Relaxed structures: NiGa with Al on 2 of 10 Ga sites

The cell and atoms relaxed within their starting symmetry. The learned potential PET-MAD chose the sites of any additives.

The crystal (Al2Ga8Ni10), relaxed in r2SCAN:
{"group": "P-1", "cell": {"a": 6.424, "b": 6.427, "c": 6.429, "alpha": 66.44, "beta": 78.49, "gamma": 89.99}, "sites": [["Al", "2i", 0.3502, 0.2009, 0.75], ["Ga", "2i", 0.0468, 0.6016, 0.2498], ["Ga", "2i", 0.1506, 0.803, 0.7496], ["Ga", "2i", 0.2535, 0.0015, 0.2458], ["Ga", "2i", 0.4504, 0.4009, 0.2539], ["Ni", "1a", 0, 0, 0], ["Ni", "1f", 0.5, 0, 0.5], ["Ni", "2i", 0.0993, 0.1999, 0.4989], ["Ni", "2i", 0.2008, 0.4012, 0.0011], ["Ni", "2i", 0.2985, 0.6019, 0.4991], ["Ni", "2i", 0.3991, 0.798, 0]]}
